Relaxed point defects in Lu2Mo3O12 (Pbcn)

Each is one defect in a periodic cell, named by the atoms that it adds and removes. Nearby atoms may have rearranged, and its site needn't be the most stable one. Unless it was free, the lattice is the bulk crystal's, which may come from another functional.

O in place of one Mo atom (Lu8Mo11O49, charge +1, atomic moments summing to 0.9 μB), loosely relaxed in r2SCAN:
68
Lattice="0 9.8765 0 0 0 9.9828 13.7526 0 0" pbc="T T T"
O 10.155 8.153 0.155
O 10.461 3.199 0.312
Lu 5.276 7.499 0.274
Lu 1.658 2.457 0.542
O 13.314 3.158 0.592
O 7.334 8.149 0.652
O 8.793 0.723 0.886
O 11.876 5.626 0.907
Mo 8.869 8.857 1.137
Mo 11.828 3.887 1.186
O 7.576 3.672 1.329
O 12.891 8.625 1.39
O 5.653 5.788 1.638
O 1.199 0.702 1.772
O 4.594 8.594 2.074
O 2.915 3.165 2.505
Mo 6.753 4.711 2.489
Mo 0.037 9.542 2.59
O 9.155 8.502 2.843
O 11.72 3.536 2.929
O 7.955 5.677 3.348
O 12.691 0.705 3.513
O 0.713 3.345 3.461
O 2.227 3.591 3.634
O 5.839 3.723 3.637
O 1.888 5.073 3.595
O 0.896 8.44 3.669
Mo 4.838 8.79 3.804
O 4.736 0.627 4.215
O 6.43 8.177 4.211
Lu 8.472 7.399 4.629
O 3.612 7.872 4.707
Lu 12.044 2.389 4.76
O 2.758 3.176 4.831
O 10.062 1.782 5.18
O 10.482 6.665 5.171
Lu 5.122 2.498 5.284
Lu 1.643 7.428 5.473
O 7.164 1.75 5.648
O 13.341 6.689 5.613
O 11.887 4.237 5.9
O 8.725 9.217 5.875
Mo 8.727 1.075 6.13
Mo 11.801 5.989 6.124
O 7.661 6.26 6.306
O 13.109 1.385 6.4
O 5.657 4.201 6.583
O 1.277 9.115 6.729
O 2.259 6.17 7.147
O 4.397 1.571 7.152
Mo 6.817 5.22 7.446
Mo 0.138 0.322 7.576
O 9.017 1.404 7.828
O 11.558 6.362 7.826
O 7.998 4.207 8.279
O 12.679 9.21 8.372
O 5.969 6.227 8.615
Mo 4.83 1.161 8.82
O 1.004 1.273 8.777
Mo 2.001 5.998 8.899
O 4.905 9.289 9.018
O 6.409 1.827 9.185
O 0.456 6.728 9.3
O 2.005 4.307 9.398
Lu 8.456 2.538 9.663
Lu 12.152 7.442 9.667
O 3.251 6.844 9.79
O 3.655 1.836 9.953

O in place of one Mo atom (Lu8Mo11O49, charge -1, atomic moments summing to 0.8 μB), loosely relaxed in r2SCAN:
68
Lattice="0 9.8765 0 0 0 9.9828 13.7526 0 0" pbc="T T T"
O 10.431 3.163 0.002
O 3.44 1.929 0.098
O 10.115 8.133 0.076
Lu 5.179 7.555 0.334
O 13.234 3.078 0.59
O 7.3 8.17 0.633
O 8.79 0.715 0.809
O 11.755 5.561 0.817
Mo 11.696 3.809 1.043
Mo 8.855 8.852 1.081
Lu 1.573 2.675 1.22
O 12.979 8.417 1.245
O 7.722 3.723 1.398
O 5.719 5.793 1.587
O 1.216 0.562 1.775
O 4.613 8.599 2.196
Mo 6.812 4.756 2.501
Mo 0.063 9.323 2.507
O 11.323 3.366 2.711
O 2.927 3.566 2.696
O 9.164 8.512 2.785
O 0.222 2.972 3.091
O 12.597 0.385 3.373
O 7.959 5.772 3.379
O 5.92 3.762 3.643
O 0.914 8.233 3.603
Mo 4.898 8.868 3.918
O 2.38 4.058 3.985
O 2.664 5.472 4.062
O 4.829 0.718 4.272
O 6.491 8.238 4.323
Lu 12.273 2.296 4.451
Lu 8.561 7.464 4.648
O 3.688 8.04 4.888
O 10.176 1.825 5.126
O 3.057 3.375 5.056
O 10.545 6.621 5.099
Lu 5.087 2.629 5.335
Lu 1.769 7.08 5.334
O 7.271 1.874 5.503
O 13.396 6.532 5.575
O 11.946 4.125 5.665
O 8.796 9.308 5.81
Mo 8.804 1.185 6.036
Mo 11.847 5.846 6.023
O 13.206 1.228 6.121
O 7.78 6.357 6.372
O 5.76 4.321 6.608
O 1.272 8.84 6.599
O 2.221 5.947 7.209
O 4.429 1.725 7.297
Mo 0.117 0.098 7.351
Mo 6.854 5.367 7.499
O 11.576 6.109 7.749
O 8.962 1.545 7.76
O 12.564 9.005 8.107
O 7.962 4.356 8.426
O 0.903 0.993 8.582
O 5.938 6.412 8.584
Mo 4.676 1.298 9.003
Mo 1.956 5.91 8.961
O 4.795 9.419 9.194
O 0.404 6.66 9.272
O 6.243 1.974 9.464
Lu 12.108 7.373 9.511
Lu 8.367 2.55 9.637
O 1.918 4.289 9.639
O 3.211 6.841 9.79

O in place of one Mo atom (Lu8Mo11O49, charge -3, atomic moments summing to 0.9 μB), loosely relaxed in r2SCAN:
68
Lattice="0 9.8765 0 0 0 9.9828 13.7526 0 0" pbc="T T T"
Lu 5.237 7.423 0.336
O 10.254 8.101 0.324
Lu 1.578 2.607 0.474
O 10.293 3.198 0.608
O 13.29 3.189 0.656
O 7.396 7.958 0.682
O 8.697 0.612 0.787
O 11.832 5.412 0.866
O 7.51 3.746 1.242
Mo 8.877 8.785 1.171
O 13.349 8.362 1.383
Mo 11.793 3.633 1.556
O 2.031 4.331 1.762
O 5.609 5.799 1.808
O 4.68 8.643 2.065
O 1.857 1.962 2.461
O 11.827 1.996 2.526
Mo 6.868 4.774 2.508
O 13.389 8.16 2.733
O 9.075 8.618 2.923
O 11.736 4.365 3.246
O 8.133 5.795 3.2
O 0.895 8.108 3.191
Mo 1.947 3.589 3.442
O 6.225 3.755 3.781
Mo 4.877 8.794 3.814
O 5.093 0.613 4.213
O 1.939 5.352 4.164
O 0.446 3.163 4.346
O 6.344 7.94 4.301
O 3.447 3.13 4.377
Lu 12.149 2.626 4.517
Lu 8.488 7.428 4.667
O 3.493 8.122 4.658
O 10.115 1.767 5.17
O 10.413 6.683 5.235
Lu 1.567 7.117 5.172
Lu 5.188 2.518 5.304
O 13.27 6.543 5.704
O 7.323 1.859 5.761
O 8.714 9.223 5.911
O 11.651 4.184 6.097
Mo 8.854 1.1 6.177
Mo 11.698 5.929 6.209
O 12.844 1.166 6.302
O 7.641 6.194 6.286
O 1.083 8.993 6.54
O 5.627 4.18 6.723
O 4.556 1.429 7.127
O 2.404 6.317 7.058
Mo 13.751 0.178 7.468
Mo 6.854 5.178 7.49
O 9.194 1.43 7.882
O 11.431 6.351 7.892
O 8.069 4.162 8.254
O 12.671 9.005 8.405
O 0.891 1.191 8.625
Mo 2.078 5.899 8.738
O 6.076 6.187 8.704
Mo 4.889 1.089 8.832
O 2.165 4.157 8.89
O 0.465 6.463 9.133
O 5.026 9.208 9.071
O 6.418 1.839 9.27
Lu 8.551 2.525 9.696
O 3.625 1.737 9.846
O 3.296 6.704 9.756
Lu 12.234 7.157 9.815

Lu in place of one O atom (Lu9Mo12O47, charge +1, atomic moments summing to 1.8 μB), loosely relaxed in r2SCAN:
68
Lattice="0 9.8765 0 0 0 9.9828 13.7526 0 0" pbc="T T T"
O 10.036 8.078 0.015
Lu 1.554 2.376 0.31
Lu 5.199 7.38 0.344
O 10.408 3.219 0.41
O 13.244 3.152 0.567
O 11.876 5.668 0.702
O 7.24 8.11 0.703
O 8.817 0.621 0.952
O 0.951 0.473 1.143
Mo 8.825 8.746 1.121
Mo 11.808 3.969 1.166
O 7.542 3.6 1.404
O 12.621 8.504 1.519
O 5.529 5.651 1.663
O 4.601 8.483 2.185
O 1.909 2.941 2.388
Mo 13.702 9.593 2.373
Mo 6.67 4.63 2.54
O 9.204 8.305 2.786
O 11.751 3.787 2.938
O 12.757 0.926 3.263
O 7.813 5.668 3.394
O 0.991 8.696 3.473
O 5.765 3.65 3.695
Mo 2.15 3.902 3.863
O 2.052 5.667 3.918
Mo 4.916 8.835 3.884
O 4.815 0.697 4.187
O 6.513 8.23 4.312
Lu 12.159 2.489 4.652
Lu 8.511 7.345 4.66
O 3.708 8.024 4.885
O 10.465 6.254 5.141
Lu 1.646 7.411 5.102
O 10.203 1.926 5.296
O 13.196 7.016 5.273
Lu 5.044 2.51 5.427
O 2.84 3.12 5.535
O 7.28 1.774 5.673
O 8.902 9.256 5.762
O 12.661 4.295 5.981
Mo 11.974 6.005 5.999
Mo 8.835 1.107 6.139
O 13.495 1.659 6.152
O 7.75 6.211 6.37
O 5.701 4.192 6.709
O 1.319 8.965 6.653
Lu 1.07 3.333 6.763
O 1.732 5.948 6.869
O 4.587 1.38 7.246
Mo 0.213 0.238 7.392
Mo 6.906 5.188 7.53
O 11.773 6.517 7.665
O 9.043 1.347 7.87
O 1.167 1.642 8.234
O 8.049 4.129 8.361
O 12.711 9.411 8.43
Mo 1.822 5.979 8.665
O 6.104 6.217 8.706
O 1.609 4.209 8.922
Mo 4.847 1.071 8.956
O 4.741 9.212 9.233
O 0.474 6.868 9.316
O 6.441 1.652 9.394
O 3.3 6.57 9.382
Lu 12.093 7.578 9.588
Lu 8.455 2.445 9.743
O 3.642 1.936 9.919

Lu in place of one O atom (Lu9Mo12O47, charge +3), loosely relaxed in r2SCAN:
68
Lattice="0 9.8765 0 0 0 9.9828 13.7526 0 0" pbc="T T T"
O 10.517 3.196 0.164
O 10.078 8.147 0.183
Lu 5.252 7.409 0.348
Lu 1.629 2.458 0.491
O 13.391 3.256 0.606
O 7.254 8.174 0.636
O 11.804 5.655 0.841
O 8.762 0.721 0.896
Mo 11.816 3.923 1.109
O 7.656 3.642 1.194
Mo 8.795 8.853 1.166
O 1.177 0.534 1.263
O 12.694 8.656 1.471
O 5.64 5.647 1.562
O 4.528 8.444 2.129
O 2.279 3.125 2.444
Mo 6.866 4.678 2.371
Mo 0.068 9.615 2.402
O 11.608 3.57 2.829
O 9.022 8.49 2.877
O 8.031 5.739 3.137
O 12.977 0.978 3.347
O 0.987 8.564 3.465
O 6.087 3.695 3.623
Mo 4.819 8.834 3.818
O 4.776 0.729 4.017
Mo 2.303 3.808 4.085
O 2.254 5.541 4.266
O 6.385 8.214 4.293
Lu 8.368 7.309 4.646
Lu 11.969 2.414 4.662
O 3.604 8.107 4.852
O 10.056 1.621 5.039
Lu 5.358 2.426 5.128
Lu 1.572 7.432 5.219
O 10.331 6.553 5.258
O 13.225 6.785 5.395
O 1.784 2.91 5.548
O 7.252 1.717 5.772
O 11.984 4.245 5.831
O 8.721 9.103 5.93
Mo 8.821 0.962 6.131
O 7.201 5.885 6.06
Mo 11.796 5.999 6.063
O 12.863 1.299 6.359
O 1.148 9.199 6.522
O 5 3.98 6.842
O 4.376 1.361 6.986
O 2.069 6.407 7.173
Lu 2.873 2.992 7.395
Mo 6.431 5.045 7.391
Mo 0.162 0.425 7.452
O 9.236 1.354 7.786
O 11.699 6.435 7.771
O 7.617 4.021 8.165
O 1.286 1.63 8.286
O 5.852 6.211 8.549
O 12.953 9.344 8.559
Mo 4.898 1.005 8.697
Mo 1.912 6.074 8.885
O 6.512 1.527 9.024
O 2.086 4.237 9.008
O 4.724 9.208 9.1
O 3.701 2.072 9.509
O 0.398 6.649 9.497
Lu 8.539 2.457 9.579
Lu 12.081 7.518 9.667
O 3.197 6.813 9.781

Lu in place of one O atom (Lu9Mo12O47, charge -1, atomic moments summing to 3.5 μB), loosely relaxed in r2SCAN:
68
Lattice="0 9.8765 0 0 0 9.9828 13.7526 0 0" pbc="T T T"
O 10.009 8.107 0.028
Lu 1.555 2.441 0.258
O 10.413 3.21 0.399
Lu 5.141 7.349 0.391
O 13.252 3.211 0.557
O 11.833 5.692 0.732
O 7.216 8.104 0.723
O 8.763 0.641 0.961
O 0.961 0.483 1.084
Mo 8.797 8.76 1.13
Mo 11.804 3.994 1.163
O 7.577 3.608 1.387
O 12.627 8.531 1.515
O 5.548 5.627 1.706
O 4.553 8.438 2.234
Mo 13.742 9.606 2.349
O 1.922 2.929 2.356
Mo 6.715 4.614 2.555
O 9.176 8.325 2.797
O 11.744 3.802 2.928
O 12.836 0.979 3.236
O 7.853 5.655 3.404
O 1.027 8.707 3.456
O 5.84 3.604 3.706
Mo 2.204 3.891 3.827
O 2.152 5.661 3.864
Mo 4.866 8.79 3.943
O 4.8 0.663 4.24
O 6.465 8.181 4.354
Lu 12.235 2.552 4.669
Lu 8.555 7.338 4.691
O 3.663 7.989 4.943
O 13.165 6.934 5.087
O 10.386 6.378 5.197
Lu 1.537 7.284 5.152
O 10.246 1.947 5.284
Lu 4.993 2.516 5.417
O 2.87 3.13 5.509
O 7.32 1.816 5.668
O 8.899 9.294 5.748
O 12.748 4.241 6.023
Mo 11.958 5.981 6.004
Mo 8.873 1.142 6.126
O 13.525 1.626 6.118
O 7.664 6.24 6.382
O 5.67 4.177 6.741
O 1.309 8.93 6.663
Lu 1.072 3.453 6.768
O 1.546 5.786 6.841
O 4.59 1.358 7.239
Mo 0.214 0.238 7.373
Mo 6.881 5.184 7.548
O 11.693 6.42 7.739
O 9.079 1.362 7.867
O 1.144 1.666 8.209
O 8.064 4.132 8.337
O 12.655 9.448 8.378
Mo 1.814 6.049 8.71
O 1.682 4.167 8.837
O 6.123 6.19 8.767
Mo 4.864 1.064 8.952
O 0.446 6.988 9.314
O 4.796 9.207 9.254
O 6.453 1.681 9.372
O 3.357 6.531 9.446
Lu 12.101 7.577 9.514
Lu 8.482 2.455 9.721
O 3.661 1.912 9.92

Lu in place of one O atom (Lu9Mo12O47, charge -3), loosely relaxed in r2SCAN:
68
Lattice="0 9.8765 0 0 0 9.9828 13.7526 0 0" pbc="T T T"
O 10.064 8.074 0.069
Lu 1.648 2.496 0.22
O 10.452 3.215 0.263
Lu 5.096 7.305 0.395
O 13.306 3.216 0.473
O 11.883 5.69 0.655
O 7.235 8.082 0.718
O 8.799 0.628 0.919
Mo 11.838 3.978 1.064
Mo 8.816 8.739 1.13
O 1.107 0.504 1.219
O 7.624 3.592 1.35
O 12.737 8.52 1.534
O 5.603 5.652 1.749
O 4.541 8.443 2.241
O 1.925 3.008 2.354
Mo 0.107 9.569 2.413
Mo 6.782 4.602 2.553
O 11.728 3.742 2.823
O 9.172 8.335 2.824
O 12.889 0.913 3.288
O 7.932 5.646 3.42
O 1.087 8.629 3.534
O 5.902 3.58 3.691
Mo 2.21 3.87 3.886
O 2.162 5.637 4.031
Mo 4.833 8.789 3.953
O 4.768 0.665 4.226
O 6.45 8.178 4.361
Lu 12.271 2.527 4.605
Lu 8.471 7.368 4.681
O 3.646 7.983 4.978
O 10.272 1.926 5.204
O 10.386 6.339 5.178
O 13.097 7.115 5.199
Lu 4.853 2.58 5.339
Lu 1.581 7.244 5.38
O 2.77 3.041 5.647
O 7.356 1.798 5.654
O 8.919 9.267 5.739
O 12.467 4.346 5.884
Mo 11.93 6.075 6.002
Mo 8.909 1.138 6.093
O 13.437 1.769 6.186
O 7.66 6.266 6.398
O 1.195 9.057 6.564
O 5.63 4.188 6.673
Lu 1.066 3.444 6.837
O 1.126 5.696 6.904
O 4.641 1.332 7.173
Mo 0.085 0.276 7.386
Mo 6.838 5.168 7.522
O 11.726 6.532 7.698
O 9.148 1.391 7.831
O 1.018 1.669 8.305
O 8.023 4.091 8.289
O 12.517 9.468 8.388
Mo 1.808 6.045 8.727
O 1.993 4.124 8.763
O 6.056 6.135 8.77
Mo 4.899 0.989 8.882
O 0.514 7.191 9.215
O 4.854 9.121 9.164
O 6.493 1.612 9.323
Lu 12.201 7.635 9.561
Lu 8.48 2.433 9.687
O 3.241 6.501 9.733
O 3.7 1.806 9.893

Lu in place of one O atom (Lu9Mo12O47, charge +2, atomic moments summing to 0.9 μB), loosely relaxed in r2SCAN:
68
Lattice="0 9.8765 0 0 0 9.9828 13.7526 0 0" pbc="T T T"
O 10.042 8.097 0.018
Lu 1.553 2.41 0.299
Lu 5.22 7.378 0.329
O 10.408 3.227 0.436
O 13.245 3.162 0.596
O 11.888 5.672 0.697
O 7.246 8.108 0.7
O 8.806 0.622 0.988
Mo 8.827 8.745 1.132
O 0.969 0.535 1.174
Mo 11.806 3.981 1.188
O 7.507 3.577 1.411
O 12.648 8.53 1.501
O 5.508 5.639 1.657
O 4.623 8.465 2.182
O 1.977 3.09 2.365
Mo 13.703 9.626 2.373
Mo 6.634 4.608 2.54
O 9.207 8.279 2.791
O 11.76 3.814 2.968
O 12.746 0.954 3.261
O 7.782 5.627 3.405
O 0.989 8.737 3.484
O 5.71 3.621 3.687
Mo 2.246 3.952 3.87
O 1.946 5.672 3.872
Mo 4.932 8.801 3.882
O 4.806 0.66 4.201
O 6.533 8.217 4.316
Lu 12.092 2.477 4.652
Lu 8.517 7.3 4.653
O 3.721 7.953 4.86
O 10.495 6.208 5.137
Lu 1.644 7.472 5.111
O 13.195 7.042 5.256
O 10.192 1.887 5.354
Lu 5.201 2.431 5.444
O 2.785 3.173 5.452
O 7.281 1.695 5.702
O 8.934 9.196 5.8
O 12.721 4.281 5.982
Mo 12.008 5.998 5.986
O 13.506 1.671 6.109
Mo 8.845 1.035 6.188
O 7.776 6.173 6.371
O 5.721 4.158 6.707
O 1.326 8.996 6.655
Lu 1 3.363 6.786
O 1.721 5.954 6.844
O 4.526 1.388 7.242
Mo 0.195 0.259 7.375
Mo 6.922 5.163 7.534
O 11.8 6.514 7.646
O 9.039 1.278 7.912
O 1.108 1.704 8.224
O 8.062 4.108 8.371
O 12.701 9.434 8.41
Mo 1.819 6.012 8.642
O 6.114 6.202 8.697
O 1.556 4.241 8.901
Mo 4.827 1.077 8.952
O 4.717 9.222 9.24
O 0.494 6.922 9.3
O 6.431 1.648 9.358
O 3.304 6.566 9.356
Lu 12.085 7.585 9.588
Lu 8.448 2.436 9.769
O 3.632 1.957 9.92

Lu in place of one O atom (Lu9Mo12O47, charge -2, atomic moments summing to 0.9 μB), loosely relaxed in r2SCAN:
68
Lattice="0 9.8765 0 0 0 9.9828 13.7526 0 0" pbc="T T T"
O 10.017 8.076 0.038
Lu 1.587 2.426 0.255
O 10.424 3.216 0.367
Lu 5.137 7.361 0.383
O 13.268 3.161 0.574
O 7.221 8.106 0.711
O 11.881 5.676 0.754
O 8.783 0.652 0.912
Mo 8.803 8.769 1.12
O 1.033 0.485 1.173
Mo 11.819 3.967 1.164
O 7.595 3.614 1.38
O 12.635 8.562 1.482
O 5.58 5.654 1.695
O 4.553 8.468 2.222
O 2.011 2.945 2.343
Mo 0.007 9.581 2.374
Mo 6.74 4.635 2.551
O 9.158 8.383 2.81
O 11.717 3.76 2.932
O 12.852 0.935 3.296
O 7.869 5.695 3.405
O 1.018 8.628 3.459
O 5.868 3.623 3.711
Mo 2.22 3.855 3.857
O 2.204 5.62 3.93
Mo 4.849 8.824 3.93
O 4.771 0.699 4.207
O 6.451 8.234 4.354
Lu 12.244 2.549 4.683
Lu 8.539 7.381 4.683
O 3.648 8.016 4.926
O 13.178 6.879 5.066
O 10.387 6.457 5.189
Lu 1.541 7.259 5.196
O 10.246 1.966 5.252
Lu 4.946 2.556 5.386
O 2.797 3.056 5.552
O 7.332 1.859 5.655
O 8.872 9.321 5.753
O 12.741 4.235 6.033
Mo 11.941 5.977 6.001
Mo 8.872 1.175 6.113
O 13.494 1.635 6.156
O 7.637 6.26 6.354
O 1.288 8.903 6.641
O 5.612 4.214 6.701
Lu 1.044 3.429 6.828
O 1.554 5.749 6.853
O 4.649 1.35 7.186
Mo 0.186 0.212 7.385
Mo 6.839 5.201 7.514
O 11.667 6.363 7.748
O 9.102 1.409 7.85
O 1.127 1.634 8.245
O 8.008 4.131 8.3
O 12.606 9.402 8.368
Mo 1.816 6.048 8.737
O 6.083 6.21 8.731
Mo 4.889 1.052 8.91
O 1.679 4.149 8.87
O 4.836 9.188 9.199
O 0.439 7.015 9.319
O 6.473 1.681 9.352
Lu 12.105 7.548 9.512
O 3.328 6.539 9.569
Lu 8.478 2.476 9.71
O 3.678 1.888 9.892

Lu in place of one Mo atom (Lu9Mo11O48, charge -3), loosely relaxed in r2SCAN:
68
Lattice="0 9.8765 0 0 0 9.9828 13.7526 0 0" pbc="T T T"
O 10.52 3.102 0.108
O 10.094 8.1 0.201
Lu 1.657 2.555 0.367
Lu 5.189 7.298 0.432
O 13.3 3.282 0.789
O 7.283 8.064 0.815
O 8.752 0.652 0.942
O 11.675 5.637 0.873
Mo 11.706 3.895 1.168
Mo 8.834 8.79 1.215
O 7.783 3.619 1.359
O 12.911 8.481 1.387
O 1.042 0.761 1.567
O 2.655 3.556 1.74
O 5.773 5.65 1.751
O 4.536 8.443 2.179
Mo 6.986 4.652 2.547
Mo 13.625 9.692 2.472
O 11.243 3.596 2.831
O 9.176 8.498 2.918
O 12.306 0.808 3.082
O 8.178 5.71 3.306
Lu 2.1 4.032 3.681
O 6.232 3.673 3.774
O 0.669 8.895 3.816
O 2.005 6.092 3.878
Mo 4.932 8.855 3.858
O 5.208 0.706 3.971
O 0.252 3.155 3.993
O 6.426 8.012 4.312
Lu 12.234 2.516 4.55
Lu 8.506 7.392 4.708
O 3.644 8.417 4.951
O 3.382 3.184 5.062
O 10.095 1.77 5.169
O 10.515 6.728 5.175
Lu 1.623 7.468 5.225
Lu 5.174 2.48 5.336
O 13.317 6.699 5.814
O 7.368 1.784 5.851
O 11.781 4.257 5.907
O 8.792 9.165 5.914
Mo 8.901 1.045 6.206
O 12.799 1.174 6.215
Mo 11.765 5.985 6.192
O 7.726 6.168 6.349
O 5.769 4.108 6.798
O 1.148 9.167 6.783
O 4.756 1.109 7.046
O 2.302 6.413 7.095
Mo 13.646 0.284 7.484
Mo 6.925 5.162 7.562
O 9.269 1.336 7.924
O 11.396 6.28 7.897
O 12.479 9.106 8.341
O 8.134 4.171 8.379
O 0.618 1.391 8.621
Mo 1.959 5.961 8.749
O 6.098 6.174 8.745
Mo 4.935 0.915 8.776
O 1.863 4.219 8.845
O 0.401 6.653 9.231
O 5.032 9.064 9.152
O 6.426 1.737 9.293
O 3.54 1.591 9.577
Lu 8.511 2.419 9.652
Lu 12.139 7.409 9.651
O 3.255 6.594 9.788

Lu in place of one Mo atom (Lu9Mo11O48, charge -2, atomic moments summing to 0.8 μB), relaxed in r2SCAN:
68
Lattice="0 9.8765 0 0 0 9.9828 13.7526 0 0" pbc="T T T"
O 10.523 3.104 0.111
O 10.1 8.108 0.206
Lu 1.632 2.528 0.323
Lu 5.208 7.302 0.419
O 13.307 3.271 0.797
O 7.287 8.062 0.816
O 8.748 0.655 0.947
O 11.691 5.632 0.868
Mo 11.71 3.893 1.163
Mo 8.835 8.794 1.219
O 7.782 3.625 1.358
O 12.923 8.486 1.381
O 1.062 0.759 1.564
O 5.756 5.642 1.747
O 2.596 3.531 1.782
O 4.538 8.438 2.178
Mo 6.977 4.652 2.543
Mo 13.647 9.682 2.466
O 11.257 3.6 2.833
O 9.175 8.502 2.921
O 12.357 0.826 3.092
O 8.164 5.712 3.303
Lu 2.112 4.017 3.714
O 6.216 3.665 3.766
O 0.699 8.885 3.807
O 1.976 6.06 3.92
Mo 4.931 8.853 3.853
O 5.187 0.709 3.977
O 0.259 3.183 4.018
O 6.423 8.02 4.308
Lu 12.172 2.505 4.555
Lu 8.506 7.389 4.705
O 3.636 8.387 4.937
O 3.383 3.168 5.068
O 10.107 1.759 5.176
O 10.52 6.719 5.173
Lu 5.226 2.462 5.346
Lu 1.62 7.519 5.279
O 7.371 1.776 5.847
O 13.326 6.72 5.788
O 11.825 4.26 5.886
O 8.795 9.16 5.923
Mo 8.903 1.034 6.212
O 12.798 1.178 6.2
Mo 11.779 5.991 6.177
O 7.725 6.161 6.342
O 5.759 4.104 6.785
O 1.144 9.177 6.785
O 4.75 1.113 7.043
O 2.303 6.414 7.095
Mo 13.633 0.293 7.477
Mo 6.921 5.158 7.553
O 9.266 1.327 7.925
O 11.419 6.282 7.881
O 12.475 9.117 8.332
O 8.126 4.164 8.37
O 0.603 1.404 8.613
O 6.094 6.173 8.732
Mo 4.928 0.925 8.776
Mo 1.959 5.971 8.755
O 1.86 4.226 8.866
O 0.405 6.668 9.228
O 5.021 9.078 9.154
O 6.419 1.741 9.289
O 3.532 1.611 9.578
Lu 12.126 7.411 9.647
Lu 8.506 2.42 9.655
O 3.251 6.596 9.796

Mo in place of one O atom (Lu8Mo13O47, charge +2, atomic moments summing to 1.7 μB), loosely relaxed in r2SCAN:
68
Lattice="0 9.8765 0 0 0 9.9828 13.7526 0 0" pbc="T T T"
O 3.416 6.608 0.069
O 3.779 2.511 0.171
O 10.122 8.13 0.211
O 10.332 3.346 0.349
Lu 5.263 7.726 0.303
Lu 1.352 2.285 0.464
O 13.086 2.953 0.46
Mo 3.541 4.637 0.562
O 7.315 8.146 0.758
O 8.8 0.712 0.919
O 11.969 5.587 0.941
Mo 11.77 3.864 1.203
Mo 8.872 8.855 1.213
O 7.693 3.623 1.365
O 12.771 8.484 1.526
O 1.219 0.428 1.565
O 5.307 5.181 1.574
O 4.71 8.396 2.289
Mo 6.782 4.594 2.484
O 1.183 3.152 2.581
Mo 0.024 9.473 2.57
O 11.661 3.506 2.935
O 9.182 8.538 2.917
Mo 2.475 4.234 3.04
O 7.744 5.936 3.085
O 12.764 0.789 3.398
O 6.366 3.574 3.836
O 1.904 5.723 3.77
O 0.866 8.489 3.752
Mo 4.896 8.778 4.012
O 3.657 3.428 4.056
O 4.76 0.639 4.313
O 6.483 8.238 4.504
Lu 11.94 2.295 4.738
Lu 8.512 7.349 4.661
O 3.681 7.918 4.954
O 9.966 1.699 5.149
O 10.469 6.524 5.218
Lu 5.207 2.504 5.379
Lu 1.643 7.255 5.369
O 13.324 6.574 5.679
O 7.15 1.59 5.859
O 11.913 4.114 5.927
O 8.804 9.097 5.98
Mo 8.753 0.956 6.215
Mo 11.797 5.864 6.179
O 13.039 1.253 6.328
O 7.65 6.158 6.299
O 5.578 4.231 6.746
O 1.185 8.974 6.67
O 4.357 1.705 7.343
O 2.301 6.162 7.254
Mo 0.109 0.208 7.5
Mo 6.778 5.263 7.532
O 9.146 1.342 7.886
O 11.573 6.238 7.888
O 7.911 4.22 8.386
O 12.683 9.141 8.406
O 1.094 1.181 8.608
O 5.976 6.356 8.685
Mo 4.743 1.423 9.026
Mo 1.951 5.999 8.969
O 6.413 1.806 9.25
O 1.83 4.181 9.44
O 4.551 9.579 9.406
O 0.491 6.776 9.513
Lu 8.509 2.493 9.643
Lu 12.109 7.415 9.701

Mo in place of one O atom (Lu8Mo13O47, charge +4, atomic moments summing to 1.8 μB), loosely relaxed in r2SCAN:
68
Lattice="0 9.8765 0 0 0 9.9828 13.7526 0 0" pbc="T T T"
O 3.371 6.421 0.085
O 3.751 2.616 0.182
O 10.045 8.179 0.224
O 10.364 3.416 0.315
Lu 5.257 7.778 0.256
Lu 1.295 2.293 0.389
O 13.134 3.121 0.452
Mo 3.825 4.536 0.674
O 7.245 8.198 0.738
O 11.952 5.706 0.933
O 8.763 0.746 0.985
Mo 11.774 3.981 1.188
Mo 8.807 8.886 1.247
O 7.786 3.58 1.422
O 12.728 8.55 1.443
O 1.18 0.466 1.464
O 5.335 5.026 1.691
O 4.667 8.259 2.26
O 1.331 3.161 2.504
Mo 13.731 9.526 2.487
Mo 6.924 4.487 2.6
O 11.663 3.596 2.91
O 9.087 8.511 2.94
Mo 2.57 4.207 3.11
O 7.85 5.822 3.191
O 12.742 0.851 3.313
O 0.831 8.512 3.644
O 1.971 5.69 3.774
O 6.499 3.429 3.901
Mo 4.885 8.707 3.981
O 3.707 3.409 4.154
O 4.798 0.577 4.256
O 6.456 8.141 4.481
Lu 11.876 2.325 4.689
Lu 8.524 7.35 4.755
O 3.651 7.901 4.941
O 9.916 1.699 5.138
O 10.459 6.482 5.231
Lu 1.559 7.349 5.273
Lu 5.268 2.385 5.41
O 13.325 6.54 5.626
O 11.911 4.088 5.945
O 7.149 1.488 5.989
O 8.877 9.063 6.047
O 12.993 1.252 6.248
Mo 11.805 5.838 6.169
Mo 8.793 0.92 6.266
O 7.574 6.168 6.378
O 1.15 9.007 6.63
O 5.582 4.142 6.767
O 2.202 6.26 7.259
Mo 0.077 0.263 7.44
O 4.345 1.65 7.356
Mo 6.729 5.214 7.578
O 9.237 1.32 7.921
O 11.61 6.247 7.875
O 7.879 4.192 8.425
O 12.667 9.222 8.387
O 1.084 1.289 8.503
O 5.85 6.219 8.788
Mo 1.898 6.06 8.939
Mo 4.744 1.446 9.023
O 6.401 1.818 9.254
O 0.468 6.882 9.376
O 4.502 9.627 9.429
O 1.937 4.339 9.466
Lu 8.589 2.477 9.63
Lu 11.993 7.501 9.642
